Relaxed structures from a DFT study of gaseous ZrCl4(SMe2); name: tetrachloro(dimethyl sulfide)zirconium

They can include metastable forms and fragments. An ion may have rearranged or come apart. Learned potentials proposed many of the starting structures.

The neutral form of ZrCl4(SMe2) (2 C, 4 Cl, 6 H, 1 S and 1 Zr atoms, singlet), relaxed in ωB97X-D3(BJ):
14
pbc="F F F"
Zr 0.74 -1.981 0.123
Cl 1.553 -4.047 0.854
Cl -1.229 -2.711 -0.927
Cl 2.59 -1.291 -1.147
Cl 0.471 -0.923 2.202
C 0.84 1.683 -0.209
S -0.2 0.394 -0.898
C -1.748 0.725 -0.055
H 1.848 1.538 -0.619
H 0.456 2.665 -0.518
H 0.871 1.606 0.886
H -2.134 1.705 -0.368
H -1.604 0.695 1.034
H -2.453 -0.06 -0.356

The cation of ZrCl4(SMe2) (2 C, 4 Cl, 6 H, 1 S and 1 Zr atoms, charge +1, doublet), relaxed in ωB97X-D3(BJ):
14
pbc="F F F"
Zr 1.26 -2.83 -0.242
Cl 0.136 -4.75 -0.766
Cl 1.553 -1.487 -2.108
Cl 3.259 -3.247 0.787
Cl -0.076 -1.443 1.149
C 0.628 1.685 -0.292
S -0.823 0.735 -0.66
C -1.99 1.334 0.533
H 1.436 1.324 -0.942
H 0.408 2.743 -0.508
H 0.89 1.566 0.77
H -2.234 2.379 0.278
H -1.556 1.284 1.541
H -2.891 0.709 0.461

The anion of ZrCl4(SMe2) (2 C, 4 Cl, 6 H, 1 S and 1 Zr atoms, charge -1, doublet), relaxed in ωB97X-D3(BJ):
14
pbc="F F F"
Zr 0.796 -1.948 -0.335
Cl 1.665 -4.242 -0.3
Cl 2.911 -0.841 -0.889
Cl 0.22 -1.367 1.992
Cl -1.291 -2.445 -1.52
C 0.791 1.686 0.3
S -0.106 0.621 -0.834
C -1.739 0.715 -0.094
H 1.842 1.672 -0.017
H 0.395 2.711 0.25
H 0.718 1.283 1.32
H -2.116 1.748 -0.137
H -1.696 0.353 0.943
H -2.39 0.053 -0.679

The neutral form of ZrCl3(SMe2) (2 C, 3 Cl, 6 H, 1 S and 1 Zr atoms, doublet), relaxed in ωB97X-D3(BJ):
13
pbc="F F F"
Zr -1.319 -0.848 1.526
Cl -1.49 -2.158 -0.446
Cl -1.062 -2.151 3.479
Cl -2.442 1.207 1.961
C 1.696 -0.444 -0.328
S 0.476 0.664 0.388
C -0.303 1.326 -1.093
H 1.207 -1.185 -0.975
H 2.2 -0.955 0.503
H 2.432 0.144 -0.894
H -1.123 1.973 -0.755
H -0.701 0.507 -1.708
H 0.428 1.919 -1.659

The cation of ZrCl3(SMe2) (2 C, 3 Cl, 6 H, 1 S and 1 Zr atoms, charge +1, singlet), relaxed in ωB97X-D3(BJ):
13
pbc="F F F"
Zr 1.792 -1.073 0.087
Cl 1.572 -2.892 1.447
Cl 2.609 -1.395 -2.019
Cl 2.47 0.85 1.126
C -1.299 -0.034 1.188
S -0.665 -0.542 -0.423
C -0.55 1.013 -1.332
H -0.672 0.752 1.631
H -1.316 -0.926 1.828
H -2.327 0.326 1.042
H -1.572 1.382 -1.492
H 0.048 1.751 -0.78
H -0.091 0.788 -2.305

The anion of ZrCl3(SMe2) (2 C, 3 Cl, 6 H, 1 S and 1 Zr atoms, charge -1, triplet), relaxed in ωB97X-D3(BJ):
13
pbc="F F F"
Zr -1.274 -0.821 1.604
Cl -1.403 -2.189 -0.494
Cl -1.045 -2.071 3.715
Cl -2.789 1.157 1.656
C 1.698 -0.468 -0.43
S 0.526 0.58 0.461
C -0.251 1.35 -0.983
H 1.147 -1.193 -1.045
H 2.283 -1.007 0.328
H 2.372 0.148 -1.047
H -1.046 2.003 -0.596
H -0.701 0.57 -1.614
H 0.483 1.94 -1.553
